Relaxed structures from a DFT study of an O vacancy near the interface of amorphous Al2O3 on amorphous InGaZn4O7

They can include metastable forms and reference structures, such as a clean host or a free molecule. Learned potentials proposed many of the starting structures, and made any amorphous part.

A periodic cell (Al104Ga22In22O309Zn88, charge +1, net moment 1 μB), relaxed in HSE06:
545
Lattice="11 11 0 -11 11 0 0 0 25.5228" pbc="T T T"
Zn 3.571 4.411 0.008
Al -7.385 12.356 0.014
Al 3.621 12.369 0.05
O -5.46 14.954 0.144
Zn 3.599 15.42 0.059
O -2.446 18.761 0.141
Zn 0.564 1.356 0.179
O -2.456 7.755 0.162
Zn 0.552 12.383 0.158
O 5.552 14.924 0.181
Al -0.315 4.579 0.33
Zn 2.24 17.976 0.333
Zn 2.199 6.984 0.41
Zn -0.504 7.899 0.426
Zn -5.91 8.626 0.36
Zn 5.074 8.648 0.357
Al -0.333 15.639 0.354
Zn -0.491 18.927 0.421
Ga -4.366 11.495 0.48
Ga 6.655 11.5 0.507
O -4.017 9.725 0.569
O 7.002 9.729 0.557
In -3.462 16.824 0.642
In -3.432 5.816 0.669
O -7.804 8.841 0.747
O 3.19 8.853 0.788
O 2.993 5.602 1.422
O -4.987 7.198 1.416
O 5.991 7.213 1.386
Zn -2.381 13.281 1.399
Zn 8.63 13.298 1.407
O 2.999 16.638 1.428
O -7.037 12.872 1.669
O 3.982 12.871 1.704
O -0.555 1.556 1.818
O -0.562 12.565 1.816
O -3.215 14.959 2.048
O -3.21 3.978 2.07
O -0.123 4.466 2.111
O 0.883 7.587 2.102
In -3.249 8.448 2.103
In 7.745 8.445 2.093
O -4.138 12.353 2.086
O 6.895 12.36 2.107
O -0.147 15.519 2.138
O 0.868 18.617 2.094
In -5.263 14.201 2.243
In 5.742 14.197 2.277
Zn 4.462 6.52 2.364
Zn 4.471 17.525 2.387
O -2.328 6.587 2.548
O -2.4 17.567 2.514
Zn 1.369 5.678 2.587
Zn -8.62 8.904 2.595
Zn 2.377 8.894 2.639
Zn 1.373 16.722 2.58
Zn -0.282 10.899 2.766
Zn 10.714 10.895 2.782
O -1.451 9.355 2.933
O -1.459 20.349 2.939
O -9.313 10.69 3.035
O 1.688 10.689 3.039
Ga -7.93 11.967 3.03
Ga 3.07 11.967 3.05
Zn 0.34 13.805 3.146
Zn 0.343 2.792 3.165
O -6.103 15.879 3.291
O 4.886 15.875 3.312
Zn -0.498 7.694 3.546
In -2.041 4.829 3.646
O -7.197 7.921 3.618
O 3.806 7.898 3.629
O -4.031 9.573 3.631
O 6.966 9.571 3.627
In -2.045 15.824 3.615
Zn -0.479 18.714 3.553
O 2.194 2.444 3.793
O -6.595 11.016 3.833
O 4.417 11.01 3.831
Zn -4.685 11.638 3.841
O 2.188 13.458 3.785
Zn 6.329 11.631 3.853
O -5.451 13.542 4.346
Zn -5.695 8.93 4.442
Zn 5.302 8.925 4.441
O 5.568 13.531 4.364
O 1.97 5.442 4.458
O 1.971 16.469 4.452
In 3.473 3.85 4.606
Ga -2.345 10.002 4.583
Ga 8.645 9.99 4.593
In 3.446 14.865 4.637
O -0.766 3.406 4.695
O -0.771 14.394 4.693
Zn -5.219 5.714 4.839
O -0.715 11.154 4.769
O 10.278 11.154 4.777
Zn -5.22 16.71 4.829
O 0.954 8.38 4.865
O 0.949 19.397 4.872
O -1.014 6.306 5.034
O -1.022 17.306 4.986
Zn 2.629 7.281 5.09
Zn -9.951 10.347 5.146
Zn 1.047 10.339 5.13
Zn 2.629 18.318 5.085
O -3.398 5.02 5.289
O -3.32 11.418 5.338
O -3.399 16.001 5.271
O 7.672 11.39 5.374
O -4.633 7.366 5.567
O 6.372 7.361 5.559
Zn -6.742 11.457 5.72
Zn 4.291 11.495 5.708
In 0.403 15.822 5.743
In 0.399 4.835 5.768
O -2.047 8.623 5.77
O -2.055 19.614 5.779
Ga -2.856 6.864 5.93
Zn -1.558 12.533 5.927
Zn 9.426 12.514 5.948
Ga -2.851 17.842 5.891
O -6.347 15.63 6.07
O 4.657 15.636 6.08
O -5.914 9.732 6.196
O 5.056 9.719 6.197
O -8.594 11.222 6.224
O 2.426 11.234 6.162
In -4.539 14.2 6.171
In 6.463 14.215 6.181
In -0.231 7.958 6.6
In -0.234 18.944 6.592
O 1.8 3.58 6.72
O 1.834 14.572 6.692
O 3.267 7.665 6.868
Zn -4.354 10.788 6.891
Zn 6.616 10.78 6.928
O 3.256 18.717 6.861
Zn 1.516 1.661 7.046
O -5.624 12.442 7.01
O 5.385 12.448 7.022
Zn 1.55 12.655 7.027
O -2.789 13.436 7.14
O 8.216 13.463 7.135
Zn -5.651 8.123 7.235
Zn 5.362 8.116 7.245
Zn 2.848 9.573 7.328
O 0.565 17.161 7.405
O 0.545 6.174 7.464
O 0.821 9.435 7.522
Zn -8.234 9.572 7.456
O 0.752 20.436 7.549
O -0.29 1.45 7.624
O -0.261 12.442 7.606
O -2.251 17.869 7.714
O -2.263 6.918 7.758
Zn 4.686 5.108 7.951
Zn 4.696 16.109 7.966
O -4.748 15.01 8.176
O 6.27 15.038 8.182
Zn 2.325 17.772 8.241
Zn 2.303 6.816 8.284
O -4.196 9.618 8.416
O -5.395 6.747 8.546
O 5.628 6.72 8.53
O 6.783 9.609 8.456
Zn -1.255 13.837 8.546
Zn -1.269 2.866 8.556
Ga 1.976 3.843 8.563
Zn 0.139 10.82 8.649
Zn -6.761 12.183 8.566
Zn 4.247 12.17 8.593
Ga 2.002 14.78 8.561
Zn 0.03 21.809 8.674
Zn -3.683 5.624 8.838
O 3.9 10.252 8.826
Zn -3.973 13.352 8.793
Zn 7.038 13.369 8.786
Zn -3.671 16.583 8.809
O -7.163 10.297 8.932
Zn -0.769 5.75 9.017
O -8.411 13.143 8.973
O 2.586 13.092 8.988
Zn -0.746 16.703 8.951
O 3.132 5.136 9.136
In 8.36 8.473 9.117
O 3.128 16.106 9.113
In -2.651 8.51 9.21
O -2.198 15.425 9.34
O -2.207 4.456 9.352
O 0.406 15.02 9.396
O 0.404 4.028 9.451
O -1.387 10.103 9.704
O 9.499 10.092 9.735
O 2.223 7.741 9.93
O -5.294 12.376 9.912
O 5.752 12.38 9.892
O 2.363 18.707 9.879
Zn -5.321 10.202 10.019
Zn 5.736 10.22 10.119
O -2.393 12.993 10.079
O 8.602 13.013 10.082
O -9.831 10.937 10.28
O 1.302 10.973 10.304
O -0.559 18.11 10.274
O -0.666 7.127 10.412
Zn 5.591 7.199 10.405
Zn -5.474 7.27 10.405
O -3.428 18.055 10.396
O -3.478 7.077 10.451
In 2.937 9.572 10.554
In -8.16 9.587 10.7
Ga -2.403 11.312 10.768
Ga 8.564 11.348 10.844
In -8.866 12.66 11.017
Ga -2.551 3.629 11.111
Ga -2.54 14.633 11.107
Ga 1.08 18.23 11.07
Zn 3.462 5.136 11.202
Ga 0.995 7.265 11.18
O 4.784 8.747 11.199
O -6.241 8.839 11.243
O -3.756 10.224 11.213
In 2.285 12.663 11.202
Zn 3.477 16.117 11.173
O -4.362 14.85 11.315
O 6.632 14.833 11.343
Zn 0.448 4.367 11.418
Zn -0.051 10.136 11.394
O 7.157 10.417 11.444
Ga -5.553 13.428 11.376
Ga 5.459 13.401 11.373
Zn 0.422 15.324 11.366
Zn -0.209 20.952 11.435
O 3.797 14.207 11.515
O 3.782 11.208 11.605
O -7.23 14.207 11.637
Zn -2.016 17.936 11.734
Zn -2.128 6.868 11.842
O -7.548 11.287 11.841
O -1.368 15.881 11.841
O -1.369 4.842 11.855
O -6.065 6.128 11.944
O 4.963 6.095 11.968
O 1.706 16.729 12.037
O 1.72 5.76 12.06
O 0.606 13.547 12.095
O 1.171 19.765 12.075
O 0.735 2.619 12.196
O 0.965 8.777 12.203
O 9.779 11.383 12.204
O -1.328 11.239 12.263
O -1.639 19.604 12.745
Zn -4.606 5.188 12.759
Zn -4.512 16.215 12.757
O -2.558 2.571 12.925
O -2.564 13.554 12.882
Zn -6.24 7.84 12.984
Zn 4.722 7.815 12.976
Zn -3.379 9.695 12.992
O -5.334 12.507 13.048
Zn 7.74 9.627 13.101
Ga -0.864 12.859 13.132
Ga -0.821 1.921 13.174
O 5.611 12.606 13.16
O -2.041 8.32 13.339
Al 4.153 11.439 13.298
Al -6.872 11.529 13.424
O -2.973 17.173 13.524
O -3.05 6.004 13.607
O 2.918 12.585 13.618
Zn 0.006 19.52 13.736
Zn -1.341 5.116 13.794
Zn -0.163 8.516 13.791
Zn -6.803 14.363 13.774
Zn -1.284 16.231 13.777
O 2.99 7.551 13.869
Zn 4.197 14.16 13.901
O 3.032 18.513 13.882
Al 2.049 17.039 14.004
Al 1.985 6.101 14.103
O 6.293 8.309 14.143
O -4.675 8.363 14.102
Ga -3.929 13.292 14.102
Zn 1.548 2.611 14.201
O 0.174 6.528 14.196
Ga 7.091 13.387 14.152
Zn 1.45 13.668 14.193
O 2.67 15.386 14.21
O 2.622 4.437 14.324
O -7.754 12.725 14.254
O -4.897 14.949 14.273
O 0.279 17.596 14.293
O 0.23 1.133 14.411
O -6.788 10 14.376
O 4.173 10.003 14.359
O 0.135 12.126 14.439
O -0.498 14.647 14.415
O 6.149 15.006 14.37
O -0.493 3.587 14.456
O -3.851 10.733 14.591
Al -3.184 7.421 14.704
O 7.13 10.585 14.721
Al -3.409 18.269 14.839
Al -8.139 8.901 14.948
O 1.221 20.564 14.899
Al 2.82 8.885 14.999
O 1.139 9.463 15.034
Al -5.202 9.756 15.269
Al 5.71 9.677 15.363
Al -10.663 10.941 15.612
Al 0.305 10.924 15.633
O -3.208 12.877 15.775
O 7.761 12.852 15.813
O -2.053 18.802 15.832
Al -4.861 5.008 15.903
O -1.674 7.644 15.915
O 4.2 13.867 15.871
O 4.289 5.6 15.965
O 1.808 6.339 16.039
Al 0.057 6.742 16.011
O -1.367 10.326 15.986
O 9.669 10.389 16.012
Al -2.924 11.157 16.013
Al -5.146 15.661 15.984
O 4.457 16.502 16.014
O 1.975 16.986 16.036
O -4.284 17.281 15.971
O -4.085 6.594 16.07
Al 8.069 11.137 16.067
Al -0.274 14.704 16.128
Al 3.032 15.277 16.107
Al 0.33 17.621 16.113
Al -0.22 3.7 16.16
Al 3.059 4.255 16.167
O -6.405 14.191 16.203
O 1.51 3.198 16.297
O 1.444 14.204 16.257
O -7.781 8.383 16.581
O 3.513 8.471 16.559
O -5.673 11.146 16.607
O 5.213 11.099 16.627
O -0.818 16.378 16.609
O -0.782 5.332 16.651
O -4.398 9.033 16.707
O -3.497 4.266 16.866
O 6.362 8.863 16.881
Al -1.238 8.915 17.044
O -3.603 15.143 16.973
Al -1.307 19.885 16.964
O -10.127 11.52 17.101
O 0.813 11.539 17.113
Al 4.758 12.769 17.069
O 0.32 19.125 17.081
Al -6.167 12.754 17.168
O -1.169 2.83 17.287
Al 3.345 6.472 17.266
O -1.215 13.896 17.302
Al 3.516 17.386 17.345
Al 6.431 7.187 17.464
Al 7.923 13.609 17.497
Al 1.594 1.962 17.601
Al -2.333 5.391 17.567
Al 1.589 12.97 17.556
Al -3.076 13.473 17.558
Al -2.348 16.236 17.571
Al -4.527 7.505 17.712
O 7.633 10.982 17.799
O -3.246 11.166 17.781
Al 1.949 19.592 17.821
O 2.958 4.761 17.898
O 3.135 15.616 17.913
Al -4.863 10.295 18.019
O -7.731 12.509 17.977
O 3.255 12.589 17.984
Al 5.946 10.301 18.06
O 6.091 13.511 18.063
Al 3.237 8.904 18.238
O -4.852 13.365 18.243
O 5.036 6.528 18.295
O -5.944 6.577 18.34
O -3.217 17.548 18.409
O -3.198 6.61 18.515
O 2.55 7.359 18.642
O 2.43 18.115 18.593
O -1.536 20.44 18.649
O -1.537 9.456 18.687
O -8.768 9.982 18.826
O 1.07 13.938 18.931
O 1.066 2.954 18.956
O -5.027 8.827 19.03
O 4.901 9.073 18.956
O 2.438 10.235 18.973
Al -0.848 3.054 19.127
O -1.836 4.583 19.121
O 8.687 12.916 19.103
Al 8.879 11.143 19.228
Al -7.656 11.282 19.248
O -2.23 12.951 19.184
Al -0.806 14.068 19.167
O -1.793 15.6 19.169
Al -2.035 11.193 19.29
O -5.894 11.148 19.352
O 5.213 11.446 19.424
Al 2.484 4.23 19.488
Al 3.415 11.682 19.482
Al 2.511 15.144 19.465
Al 5.716 14.066 19.7
Al -5.265 14.172 19.732
O -4.569 4.685 19.998
O 1.111 5.355 20.044
Al -5.803 5.944 19.992
Al 5.157 6.043 19.984
Al -1.007 19.535 20.046
Al -2.845 5.654 20.143
Al -0.986 8.553 20.088
O 3.888 13.953 20.125
O -7.059 14.185 20.092
O -4.571 15.791 20.057
O 1.157 16.258 20.078
Al -2.854 16.652 20.131
O 0.719 19.386 20.123
O 0.728 8.475 20.177
O 10.659 11.267 20.238
Al 1.957 7.032 20.313
O -0.32 11.26 20.265
Al 2.04 17.93 20.308
Al -9.832 10.134 20.398
Al 1.241 10.194 20.418
O -1.828 18.098 20.411
O -1.687 7.038 20.45
Al -5.94 8.647 20.539
O 3.558 5.663 20.601
O -3.251 10.814 20.565
O 7.73 10.75 20.569
O 3.605 16.513 20.596
Al 4.803 8.758 20.674
O -8.565 11.405 20.756
O -7.673 8.312 20.935
Al -4.89 11.384 20.906
O 2.367 11.575 20.917
O -0.495 3.047 20.951
Al 6.159 11.452 21.004
O -0.426 13.999 20.989
O -5.133 7.149 21.135
O 5.783 7.327 21.079
O 3.131 8.446 21.076
O -5.1 13.123 21.14
O 5.938 13.188 21.233
Al 0.541 4.404 21.399
Al 0.612 15.33 21.446
O -5.699 9.979 21.648
O -1.439 20.209 21.646
Al -0.253 1.437 21.652
O -1.487 9.207 21.668
O 5.214 10.094 21.675
Al -0.223 12.393 21.72
Al -6.75 13.666 21.826
Al 4.243 13.666 21.913
O 2.166 3.801 21.999
O -2.637 5.571 22.008
O -2.592 16.572 22.005
O 1.795 6.641 22.141
O 2.229 14.75 22.082
O 1.857 17.627 22.111
Al -1.977 7.321 22.18
Al -2.607 10.496 22.235
Al 8.425 10.477 22.227
Al -1.991 18.322 22.166
O -10.045 10.077 22.333
O 0.892 10.164 22.413
Al 3.261 5.37 22.468
Al -8.65 11.328 22.546
O -1.769 12.128 22.531
O 9.237 12.126 22.508
Al 3.303 16.346 22.502
Al -8.014 8.076 22.71
Al 2.306 11.373 22.69
O -7.045 12.163 22.72
Al 2.898 8.077 22.804
O 3.951 12.182 22.848
O -6.304 15.117 22.796
O 1.079 1.631 22.897
O -0.234 4.839 22.948
O 6.833 11.358 22.947
O 4.715 15.114 22.854
Al -5.017 7.219 23.047
Al 5.949 7.278 23.042
O -3.378 7.957 22.984
O 7.607 7.99 22.951
O -4.186 11.361 22.95
O -0.184 15.813 22.967
O -6.775 6.844 23.123
O 4.194 6.872 23.107
O 1.032 12.667 23.056
O -0.565 18.488 23.23
Al -2.055 4.615 23.336
O -0.581 7.512 23.285
Al -2.025 15.606 23.329
Al -0.375 20.306 23.345
Al -0.412 9.334 23.396
Al -5.942 10.561 23.368
Al 5.018 10.595 23.418
O -3.44 14.414 23.38
O 7.568 14.398 23.404
O -7.743 9.858 23.454
O 3.217 9.866 23.531
Al -3.113 12.688 23.526
Al 7.911 12.68 23.535
Al 0.827 17.37 23.634
Al 1.651 3.283 23.74
Al 0.795 6.354 23.658
Al 1.644 14.322 23.822
O 8.963 9.948 23.886
O -2.071 9.961 23.909
Al 6.06 15.239 24.009
Al -4.96 15.264 23.962
O 2.276 5.099 24.064
O -5.25 8.874 24.076
O 5.736 8.901 24.068
O 2.293 16.131 24.094
O -4.478 16.931 24.15
O -4.448 5.9 24.196
O 1.942 18.88 24.177
O 1.9 7.87 24.257
Al -3.323 8.883 24.548
Al 7.694 8.896 24.538
O -7.975 13.747 24.73
O 3.013 13.775 24.808
Al -8.879 9.577 24.973
Al 2.092 9.588 25.043
O 0.396 3.172 25.068
O -1.927 4.747 25.122
O 0.273 9.548 25.113
O -5.959 11.422 25.05
O 5.051 11.424 25.102
O 0.4 14.229 25.148
O -1.932 15.78 25.108
O 0.301 20.537 25.053
O -3.01 12.486 25.247
O 8.015 12.473 25.256
O 0.331 6.149 25.423
O 0.342 17.188 25.408
O -8.826 11.326 25.479
O 2.17 11.346 25.504
